Relaxed structures from a DFT study of the ligand transfer F* + SiCl4 → Cl* + SiFCl3, which hands Cl to the added Hf atom (originally bonded to 6 F) on HfF4(100) with one added HfF4 unit

They can include metastable forms and reference structures, such as a clean host or a free molecule. Learned potentials proposed many of the starting structures, and made any amorphous part.

A slab (Cl4F132Hf33Si), relaxed in r2SCAN+rVV10 with the first 54 atoms held:
170
Lattice="12.5099 0 0 -3.1301 12.1119 0 0 0 32.5" pbc="T T F"
F 6.862 3.337 6
F -0.847 4.198 6.009
F -0.958 9.393 6
F 3.844 10.254 6.009
F 12.185 1.041 6.611
F 3.534 3.062 6.595
F 4.365 7.097 6.611
F 8.224 9.118 6.595
F 9.27 5.714 6.898
F 1.45 11.769 6.898
F 7.005 0.626 7.086
F -0.815 6.682 7.086
F 9.272 3.13 7.294
F 1.452 9.186 7.294
Hf 7.364 2.529 7.61
Hf 10.753 4.718 7.566
Hf -0.456 8.585 7.61
Hf 2.933 10.774 7.566
F 1.586 2.205 8.095
F 6.276 8.261 8.095
F 4.196 5.037 8.199
F 8.885 11.093 8.199
F 5.468 2.561 8.308
F 10.158 8.617 8.308
F 11.482 2.902 8.389
F 3.661 8.958 8.389
Hf -0.117 1.059 8.47
Hf 3.429 3.119 8.461
Hf 4.573 7.115 8.47
Hf 8.118 9.175 8.461
F 7.421 4.031 8.985
F -0.319 5.206 9.028
F -0.399 10.087 8.985
F 4.371 11.262 9.028
F 1.973 4.347 9.243
F 6.662 10.404 9.243
F 10.512 0.708 9.254
F 3.602 1.217 9.28
F 8.157 1.512 9.276
F 6.129 6.044 9.302
F 2.691 6.764 9.254
F 8.292 7.274 9.28
F 0.337 7.568 9.277
F -1.691 12.1 9.302
F 9.638 5.04 9.384
F 1.818 11.096 9.384
F 0.243 1.979 10.409
F 4.248 3.604 10.396
Hf 7.881 5.522 10.368
Hf 1.084 5.927 10.354
F 4.932 8.034 10.41
F 8.938 9.661 10.396
Hf 0.06 11.578 10.368
Hf 5.774 11.983 10.354
F 7.171 0.329 11.417
F 6.29 4.592 11.419
F 2.77 5.386 11.427
F -0.664 6.399 11.401
F 0.865 9.91 11.37
F -1.517 10.65 11.421
F 7.441 11.437 11.421
F 4.66 0.384 11.507
F 2.288 0.934 11.507
F 9.455 1.515 11.524
F 8.679 3.915 11.468
F 0.604 4.205 11.468
F 9.354 6.434 11.512
F 6.976 6.972 11.522
F 1.624 7.547 11.541
F 5.28 10.254 11.451
F -0.023 0.388 12.272
Hf 0.913 2.272 12.332
Hf 4.387 4.42 12.317
F 4.694 6.431 12.328
Hf 5.605 8.326 12.335
Hf 9.069 10.482 12.3
F 2.796 3.076 12.39
F 7.473 9.127 12.355
F 5.201 2.572 12.728
F 3.612 8.592 12.745
F 9.859 8.628 12.743
F 11.438 2.579 12.767
F 2.597 10.795 12.942
Hf 5.978 0.701 13.12
F 7.566 2.047 13.127
Hf 9.428 2.866 13.136
F 10.336 4.759 13.139
Hf 10.653 6.772 13.127
Hf 1.611 8.954 13.076
F -0.268 8.16 13.158
F -0.119 5.771 13.805
F 0.32 10.413 13.757
F 5.661 4.76 13.946
F 5.596 9.678 13.935
F -2.173 10.85 13.908
F 4.086 0.57 13.988
F 9.726 0.957 14.031
F 1.545 1.153 13.974
F 0.968 3.579 13.992
F 8.047 4.194 13.977
F 3.156 4.929 14.013
F 8.665 6.584 13.97
F 6.262 7.272 14.043
F 7.86 10.941 13.962
F 4.46 11.825 14.015
F 1.917 7.143 14.099
F 2.405 9.445 15.026
Hf -0.658 11.716 15.028
F 6.135 1.41 15.097
F 10.079 3.163 15.071
Hf 1.402 5.31 15.069
Hf 7.15 5.682 15.085
F -1.762 7.337 15.059
Hf 6.157 11.303 15.106
F -0.905 9.716 15.704
F 2.824 1.364 16.061
F -0.258 4.387 16.053
F 0.416 6.744 16.147
F 6.985 9.7 16.076
F 6.709 3.864 16.182
F 8.841 5.161 16.189
F 5.39 6.02 16.188
F 4.494 10.421 16.185
F 1.047 11.298 16.182
F 8.405 0.697 16.275
F 2.208 3.853 16.344
F 2.789 6.288 16.4
F 7.541 7.232 16.405
F -2.193 11.868 16.398
F 7.649 12.078 16.37
Hf 2.578 10.188 16.943
Hf 6.955 1.976 16.99
Hf 10.438 4.107 16.988
Hf -0.93 8.081 17.045
F 1.105 8.825 17.061
F 11.351 2.23 17.154
F 4.917 2.342 17.154
F 9.595 8.481 17.168
F 8.753 2.905 17.307
F 10.781 6.102 17.295
F 6.239 0.001 17.406
F 3.603 8.505 17.586
Hf 3.021 2.582 17.807
Hf 4.194 6.526 17.838
Hf 12.1 0.444 17.919
Hf 7.59 8.723 17.902
F 1.089 1.91 17.985
F 4.047 4.526 18.001
F -0.933 9.956 18.091
F 8.608 10.539 18.147
F 3.357 0.605 18.332
F 5.976 7.261 18.34
F 6.147 9.802 18.551
F -0.415 7.61 18.801
F 1.67 10.498 18.812
F 6.838 2.112 18.858
F 10.483 4.045 18.868
Cl 1.013 4.88 18.92
F 10.886 0.716 19.318
F -2.077 11.921 19.351
F 8.309 7.984 19.477
F 3.538 6.656 19.588
F 3.104 2.772 19.678
Hf -0.192 11.106 19.657
F -0.647 9.725 20.848
Si 0.612 4.583 20.941
F 3.671 0.109 20.989
Cl 0.062 2.657 21.161
Cl -0.869 5.83 21.446
Cl 2.274 4.973 21.993

A slab (Cl4F132Hf33Si), relaxed in r2SCAN+rVV10 with the first 54 atoms held:
170
Lattice="12.5099 0 0 -3.1301 12.1119 0 0 0 32.5" pbc="T T F"
F 6.862 3.337 6
F -0.847 4.198 6.009
F -0.958 9.393 6
F 3.844 10.254 6.009
F 12.185 1.041 6.611
F 3.534 3.062 6.595
F 4.365 7.097 6.611
F 8.224 9.118 6.595
F 9.27 5.714 6.898
F 1.45 11.769 6.898
F 7.005 0.626 7.086
F -0.815 6.682 7.086
F 9.272 3.13 7.294
F 1.452 9.186 7.294
Hf 7.364 2.529 7.61
Hf 10.753 4.718 7.566
Hf -0.456 8.585 7.61
Hf 2.933 10.774 7.566
F 1.586 2.205 8.095
F 6.276 8.261 8.095
F 4.196 5.037 8.199
F 8.885 11.093 8.199
F 5.468 2.561 8.308
F 10.158 8.617 8.308
F 11.482 2.902 8.389
F 3.661 8.958 8.389
Hf -0.117 1.059 8.47
Hf 3.429 3.119 8.461
Hf 4.573 7.115 8.47
Hf 8.118 9.175 8.461
F 7.421 4.031 8.985
F -0.319 5.206 9.028
F -0.399 10.087 8.985
F 4.371 11.262 9.028
F 1.973 4.347 9.243
F 6.662 10.404 9.243
F 10.512 0.708 9.254
F 3.602 1.217 9.28
F 8.157 1.512 9.276
F 6.129 6.044 9.302
F 2.691 6.764 9.254
F 8.292 7.274 9.28
F 0.337 7.568 9.277
F -1.691 12.1 9.302
F 9.638 5.04 9.384
F 1.818 11.096 9.384
F 0.243 1.979 10.409
F 4.248 3.604 10.396
Hf 7.881 5.522 10.368
Hf 1.084 5.927 10.354
F 4.932 8.034 10.41
F 8.938 9.661 10.396
Hf 0.06 11.578 10.368
Hf 5.774 11.983 10.354
F 7.173 0.335 11.419
F 6.291 4.589 11.42
F 2.769 5.386 11.432
F -0.666 6.396 11.399
F 0.86 9.911 11.372
F 5.279 10.254 11.45
F -1.518 10.652 11.42
F 7.441 11.437 11.422
F 4.658 0.386 11.507
F 2.286 0.935 11.506
F 9.456 1.517 11.52
F 8.685 3.913 11.459
F 0.606 4.204 11.472
F 9.35 6.428 11.52
F 6.974 6.97 11.522
F 1.627 7.548 11.538
F -0.025 0.388 12.276
Hf 0.913 2.269 12.334
Hf 4.389 4.418 12.318
F 4.695 6.43 12.33
Hf 5.606 8.325 12.334
F 7.473 9.126 12.349
Hf 9.069 10.481 12.299
F 2.797 3.075 12.392
F 5.201 2.57 12.733
F 3.614 8.589 12.743
F 9.86 8.627 12.737
F 11.439 2.582 12.776
F 2.597 10.795 12.927
Hf 5.978 0.7 13.124
F 7.566 2.05 13.137
Hf 9.424 2.867 13.13
Hf 10.654 6.776 13.13
F -0.266 8.161 13.145
Hf 1.615 8.955 13.072
F 10.339 4.761 13.152
F -0.11 5.772 13.792
F 0.325 10.398 13.775
F 8.038 4.222 13.941
F 5.655 4.761 13.949
F 5.595 9.678 13.929
F -2.166 10.84 13.905
F 4.088 0.56 13.99
F 9.731 0.943 14.013
F 1.548 1.146 13.972
F 0.976 3.571 14.003
F 3.153 4.92 14.023
F 8.678 6.605 13.989
F 6.269 7.276 14.042
F 7.867 10.929 13.964
F 4.456 11.823 14.016
F 1.913 7.149 14.1
F 2.424 9.463 15.016
Hf -0.657 11.706 15.03
F 6.137 1.403 15.102
F 10.025 3.149 15.071
Hf 1.398 5.314 15.061
Hf 7.154 5.686 15.085
F -1.738 7.348 15.06
Hf 6.158 11.301 15.102
F -0.913 9.726 15.74
F -0.281 4.387 16.028
F 2.824 1.365 16.058
F 6.981 9.685 16.068
F 6.728 3.849 16.165
F 8.832 5.154 16.186
F 5.4 6.015 16.185
F 0.423 6.719 16.163
F 4.506 10.437 16.186
F 1.04 11.308 16.201
F 8.423 0.725 16.265
F 2.148 3.894 16.418
F 2.811 6.299 16.361
F 7.538 7.227 16.433
F -2.188 11.864 16.391
F 7.641 12.05 16.368
Hf 2.583 10.19 16.939
Hf 6.967 1.977 16.997
Hf 10.442 4.098 16.982
F 1.119 8.815 17.027
F 11.326 2.198 17.063
F 4.932 2.338 17.15
Hf -0.917 8.063 17.069
F 9.607 8.486 17.211
F 10.756 6.103 17.286
F 6.252 0.002 17.404
F 8.758 2.93 17.384
F 3.617 8.515 17.58
Hf 3.027 2.592 17.78
Hf 4.179 6.526 17.825
Hf 12.105 0.464 17.896
F 1.067 1.951 17.921
Hf 7.585 8.735 17.909
F 4.074 4.516 17.959
F -0.88 9.902 18.152
F 8.584 10.559 18.158
F 3.384 0.679 18.404
F 5.942 7.259 18.374
F 6.127 9.803 18.539
F 10.728 4.014 18.833
F -0.334 7.524 18.782
F 1.666 10.491 18.792
F 6.827 2.106 18.866
F -2.033 11.934 19.257
F 10.992 0.826 19.356
F 3.296 6.559 19.475
F 8.271 7.992 19.496
F 2.793 2.991 19.601
Hf -0.175 11.122 19.683
F 3.923 0.039 20.934
F -0.712 9.825 20.924
Cl 8.482 10.432 21.575
Cl 1.02 0.953 22.169
Cl 10.262 1.164 22.618
Si 8.732 12.056 22.756
Cl 8.974 11.457 24.668

A slab (Cl4F132Hf33Si), relaxed in r2SCAN+rVV10 with the first 54 atoms held:
170
Lattice="12.5099 0 0 -3.1301 12.1119 0 0 0 32.5" pbc="T T F"
F 6.862 3.337 6
F -0.847 4.198 6.009
F -0.958 9.393 6
F 3.844 10.254 6.009
F 12.185 1.041 6.611
F 3.534 3.062 6.595
F 4.365 7.097 6.611
F 8.224 9.118 6.595
F 9.27 5.714 6.898
F 1.45 11.769 6.898
F 7.005 0.626 7.086
F -0.815 6.682 7.086
F 9.272 3.13 7.294
F 1.452 9.186 7.294
Hf 7.364 2.529 7.61
Hf 10.753 4.718 7.566
Hf -0.456 8.585 7.61
Hf 2.933 10.774 7.566
F 1.586 2.205 8.095
F 6.276 8.261 8.095
F 4.196 5.037 8.199
F 8.885 11.093 8.199
F 5.468 2.561 8.308
F 10.158 8.617 8.308
F 11.482 2.902 8.389
F 3.661 8.958 8.389
Hf -0.117 1.059 8.47
Hf 3.429 3.119 8.461
Hf 4.573 7.115 8.47
Hf 8.118 9.175 8.461
F 7.421 4.031 8.985
F -0.319 5.206 9.028
F -0.399 10.087 8.985
F 4.371 11.262 9.028
F 1.973 4.347 9.243
F 6.662 10.404 9.243
F 10.512 0.708 9.254
F 3.602 1.217 9.28
F 8.157 1.512 9.276
F 6.129 6.044 9.302
F 2.691 6.764 9.254
F 8.292 7.274 9.28
F 0.337 7.568 9.277
F -1.691 12.1 9.302
F 9.638 5.04 9.384
F 1.818 11.096 9.384
F 0.243 1.979 10.409
F 4.248 3.604 10.396
Hf 7.881 5.522 10.368
Hf 1.084 5.927 10.354
F 4.932 8.034 10.41
F 8.938 9.661 10.396
Hf 0.06 11.578 10.368
Hf 5.774 11.983 10.354
F 7.175 0.329 11.425
F 6.289 4.591 11.42
F 2.772 5.388 11.43
F -0.665 6.389 11.401
F 0.847 9.918 11.384
F 5.284 10.255 11.448
F -1.524 10.654 11.412
F 7.448 11.445 11.42
F 4.657 0.394 11.506
F 2.284 0.931 11.513
F 9.455 1.522 11.512
F 8.679 3.915 11.464
F 0.61 4.201 11.472
F 9.352 6.43 11.519
F 6.976 6.971 11.519
F 1.627 7.549 11.535
F -0.02 0.392 12.3
Hf 0.914 2.268 12.338
Hf 4.389 4.42 12.317
F 4.697 6.431 12.334
Hf 5.608 8.325 12.331
F 7.472 9.129 12.344
Hf 9.069 10.482 12.299
F 2.797 3.076 12.392
F 5.197 2.572 12.733
F 3.614 8.591 12.73
F 9.857 8.627 12.738
F 11.437 2.584 12.768
F 2.585 10.797 12.914
Hf 5.971 0.702 13.127
F 7.563 2.044 13.132
Hf 9.422 2.864 13.128
F 10.334 4.761 13.149
Hf 10.654 6.777 13.133
F -0.264 8.155 13.135
Hf 1.619 8.952 13.075
F -0.117 5.769 13.804
F 0.332 10.366 13.826
F 5.658 4.762 13.949
F 5.589 9.681 13.922
F -2.146 10.838 13.89
F 4.077 0.552 13.997
F 9.72 0.932 13.996
F 1.571 1.166 14.001
F 0.969 3.574 13.998
F 8.035 4.207 13.959
F 3.154 4.923 14.017
F 8.683 6.597 13.989
F 6.284 7.28 14.035
F 7.873 10.925 13.965
F 4.425 11.818 14.041
F 1.912 7.146 14.106
F 2.469 9.461 14.994
Hf -0.664 11.701 15.046
F 6.114 1.446 15.097
F 10.047 3.148 15.06
Hf 1.401 5.307 15.061
Hf 7.155 5.689 15.087
F -1.734 7.37 15.062
Hf 6.154 11.294 15.101
F -0.956 9.756 15.801
F -0.254 4.374 16.051
F 6.993 9.678 16.061
F 8.412 0.744 16.234
F 2.847 1.287 16.181
F 6.7 3.873 16.197
F 8.841 5.154 16.176
F 5.391 6.06 16.156
F 0.414 6.702 16.162
F 4.538 10.429 16.206
F 1.048 11.295 16.192
F -2.251 11.882 16.338
F 2.192 3.851 16.373
F 2.795 6.269 16.382
F 7.559 7.224 16.436
F 7.609 12.057 16.363
Hf 2.594 10.184 16.925
Hf 6.965 1.98 16.992
Hf 10.447 4.099 16.976
F 1.121 8.799 16.958
F 11.324 2.208 17.054
Hf -0.896 8.058 17.083
F 4.93 2.299 17.235
F 10.765 6.106 17.285
F 9.636 8.489 17.264
F 6.263 0.006 17.368
F 8.758 2.938 17.356
F 3.612 8.495 17.577
Hf 3.01 2.627 17.819
Hf 4.191 6.521 17.824
Hf 12.085 0.465 17.884
F 1.065 1.949 17.904
F 4.137 4.507 17.923
Hf 7.587 8.729 17.913
F 8.545 10.559 18.148
F -0.791 9.898 18.228
F 5.959 7.226 18.378
F 6.102 9.766 18.533
F 3.398 0.819 18.737
F 1.673 10.482 18.71
F 10.703 4.018 18.832
F -0.287 7.507 18.785
F 6.9 2.072 18.871
F -2.07 11.919 19.166
F 10.949 0.827 19.33
F 2.551 3.32 19.512
F 3.338 6.515 19.491
F 8.256 7.996 19.511
Hf -0.18 11.109 19.762
F -1.14 9.989 20.919
F 1.206 11.374 21.032
Cl 5.06 2.32 21.235
Cl 1.977 1.018 21.593
Si 3.555 1.991 22.53
Cl 2.795 3.732 23.188
Cl 4.172 0.845 24.059

A slab (ClF131Hf33), relaxed in r2SCAN+rVV10 with the first 54 atoms held:
165
Lattice="12.5099 0 0 -3.1301 12.1119 0 0 0 32.5" pbc="T T F"
F 6.862 3.337 6
F -0.847 4.198 6.009
F -0.958 9.393 6
F 3.844 10.254 6.009
F 12.185 1.041 6.611
F 3.534 3.062 6.595
F 4.365 7.097 6.611
F 8.224 9.118 6.595
F 9.27 5.714 6.898
F 1.45 11.769 6.898
F 7.005 0.626 7.086
F -0.815 6.682 7.086
F 9.272 3.13 7.294
F 1.452 9.186 7.294
Hf 7.364 2.529 7.61
Hf 10.753 4.718 7.566
Hf -0.456 8.585 7.61
Hf 2.933 10.774 7.566
F 1.586 2.205 8.095
F 6.276 8.261 8.095
F 4.196 5.037 8.199
F 8.885 11.093 8.199
F 5.468 2.561 8.308
F 10.158 8.617 8.308
F 11.482 2.902 8.389
F 3.661 8.958 8.389
Hf -0.117 1.059 8.47
Hf 3.429 3.119 8.461
Hf 4.573 7.115 8.47
Hf 8.118 9.175 8.461
F 7.421 4.031 8.985
F -0.319 5.206 9.028
F -0.399 10.087 8.985
F 4.371 11.262 9.028
F 1.973 4.347 9.243
F 6.662 10.404 9.243
F 10.512 0.708 9.254
F 3.602 1.217 9.28
F 8.157 1.512 9.276
F 6.129 6.044 9.302
F 2.691 6.764 9.254
F 8.292 7.274 9.28
F 0.337 7.568 9.277
F -1.691 12.1 9.302
F 9.638 5.04 9.384
F 1.818 11.096 9.384
F 0.243 1.979 10.409
F 4.248 3.604 10.396
Hf 7.881 5.522 10.368
Hf 1.084 5.927 10.354
F 4.932 8.034 10.41
F 8.938 9.661 10.396
Hf 0.06 11.578 10.368
Hf 5.774 11.983 10.354
F 7.172 0.327 11.434
F 8.665 3.901 11.447
F 6.283 4.598 11.423
F 2.779 5.402 11.434
F -0.672 6.345 11.406
F 5.292 10.26 11.448
F -1.535 10.655 11.386
F 7.461 11.46 11.421
F 4.677 0.4 11.489
F 2.291 0.934 11.497
F 9.44 1.522 11.509
F 0.623 4.201 11.474
F 6.971 6.977 11.51
F 1.636 7.57 11.503
F 0.831 9.968 11.462
F 9.333 6.422 11.553
F 0 0.388 12.339
Hf 0.918 2.268 12.336
Hf 4.386 4.423 12.322
Hf 5.61 8.326 12.328
F 7.47 9.142 12.339
Hf 9.079 10.48 12.297
F 2.793 3.087 12.374
F 4.692 6.443 12.367
F 11.433 2.583 12.746
F 3.612 8.619 12.699
F 9.843 8.615 12.717
F 5.18 2.569 12.758
F -0.262 8.127 13.018
F 2.521 10.796 13.016
Hf 5.958 0.694 13.126
Hf 9.42 2.869 13.113
F 10.336 4.758 13.116
Hf 1.62 8.92 13.103
F 7.558 2.05 13.176
Hf 10.664 6.786 13.151
F 4.01 0.474 13.935
F 8.042 4.251 13.928
F 5.658 4.771 13.949
F -0.173 5.765 13.881
F 5.599 9.659 13.925
F -2.06 10.779 13.851
F 9.755 0.934 13.978
F 1.651 1.211 13.97
F 0.948 3.579 13.998
F 3.16 4.883 14.035
F 1.911 7.078 14.046
F 6.347 7.271 14.02
F 7.91 10.927 13.981
F 4.451 11.803 13.977
F 8.783 6.601 14.109
F 0.324 10.16 14.091
F 10.043 3.167 15.044
F -1.629 7.619 15.047
F 2.549 9.328 15.019
F 6.04 1.375 15.092
Hf 1.406 5.276 15.085
Hf 7.151 5.684 15.1
Hf 6.159 11.304 15.075
Hf -0.688 11.716 15.074
F 0.594 0.051 15.921
F 7.022 9.679 16.034
F 8.356 0.791 16.116
F 6.659 3.827 16.144
F -0.217 4.366 16.112
F 0.452 6.739 16.109
F 1.174 11.35 16.1
F 8.756 5.085 16.246
F 5.4 6.053 16.17
F -1.067 10.043 16.223
F 4.564 10.44 16.184
F 2.791 1.162 16.364
F 2.224 3.808 16.398
F 2.806 6.243 16.378
F 7.565 7.227 16.451
F 7.464 12.067 16.463
Hf 2.622 10.199 16.883
Hf 6.934 1.974 16.981
F 11.337 2.211 17.033
Hf 10.431 4.074 16.966
F 1.04 8.891 16.954
F 10.716 6.102 17.096
Hf -0.878 8.01 17.122
F 4.879 2.26 17.2
F 6.34 0 17.397
F 8.759 2.88 17.364
F 9.66 8.438 17.363
F 3.576 8.486 17.567
Hf 12.151 0.454 17.766
Hf 4.183 6.523 17.836
Hf 3.011 2.632 17.913
F 4.141 4.503 17.942
Hf 7.581 8.75 17.908
F 1.06 2.028 18.032
F 8.573 10.565 18.118
F -1.694 11.738 18.282
F 5.94 7.255 18.379
F 6.093 9.803 18.487
F -0.133 7.121 18.616
F 1.687 10.574 18.628
F 10.673 4.081 18.82
F -0.792 9.461 18.794
F 6.818 2.148 18.852
F 3.528 0.869 18.992
F 11.292 0.826 19.388
F 3.306 6.52 19.485
F 8.197 8.061 19.547
F 2.693 3.292 19.637
Hf -0.177 11.13 19.699
F 0.989 10.65 21.088
Cl -1.844 11.664 21.224
